Relaxed structures: BaGa2Se2Te2

In BaGa2Se2Te2, every Ba atom was replaced by Ca or Sr. Each began in the structure of BaGa2Se2Te2, and the atoms and the lattice relaxed within its symmetry.

BaGa2Se2Te2 (Cccm), relaxed in rev-vdW-DF2 (CP2K):
{"group": "Cccm", "cell": {"a": 6.628, "b": 11.887, "c": 11.796}, "sites": [["Ba", "4a", 0, 0, 0.25], ["Ga", "8l", 0.0087, 0.2615, 0.5], ["Se", "8l", 0.2303, 0.0906, 0.5], ["Te", "8k", 0.25, 0.25, 0.1725]]}

CaGa2Se2Te2 (Cccm), relaxed in rev-vdW-DF2 (CP2K):
{"group": "Cccm", "cell": {"a": 6.614, "b": 10.837, "c": 11.285}, "sites": [["Ca", "4a", 0, 0, 0.25], ["Ga", "8l", 0.0077, 0.2695, 0.5], ["Se", "8l", 0.2185, 0.0769, 0.5], ["Te", "8k", 0.25, 0.25, 0.1808]]}

SrGa2Se2Te2 (Cccm), relaxed in rev-vdW-DF2 (CP2K):
{"group": "Cccm", "cell": {"a": 6.621, "b": 11.285, "c": 11.503}, "sites": [["Ga", "8l", 0.0085, 0.2659, 0.5], ["Se", "8l", 0.2235, 0.0827, 0.5], ["Sr", "4a", 0, 0, 0.25], ["Te", "8k", 0.25, 0.25, 0.177]]}

SrGa2Se2Te2 (Cccm), held on the lattice of BaGa2Se2Te2, relaxed in r2SCAN (our DFT code):
{"group": "Cccm", "cell": {"a": 6.581, "b": 11.918, "c": 11.804}, "sites": [["Ga", "8l", 0.0117, 0.2623, 0.5], ["Se", "8l", 0.2257, 0.0935, 0.5], ["Sr", "4a", 0, 0, 0.25], ["Te", "8k", 0.25, 0.25, 0.1697]]}

SrGa2Se2Te2 (Cccm), held on the lattice of BaGa2Se2Te2, relaxed in PBEsol (our DFT code):
{"group": "Cccm", "cell": {"a": 6.511, "b": 11.759, "c": 11.485}, "sites": [["Ga", "8l", 0.0112, 0.2632, 0.5], ["Se", "8l", 0.2234, 0.0902, 0.5], ["Sr", "4a", 0, 0, 0.25], ["Te", "8k", 0.25, 0.25, 0.1754]]}

SrGa2Se2Te2 (Cccm), held on the lattice of BaGa2Se2Te2, relaxed in rev-vdW-DF2 (CP2K):
{"group": "Cccm", "cell": {"a": 6.628, "b": 11.886, "c": 11.795}, "sites": [["Ga", "8l", 0.0077, 0.264, 0.5], ["Se", "8l", 0.2228, 0.0901, 0.5], ["Sr", "4a", 0, 0, 0.25], ["Te", "8k", 0.25, 0.25, 0.1742]]}
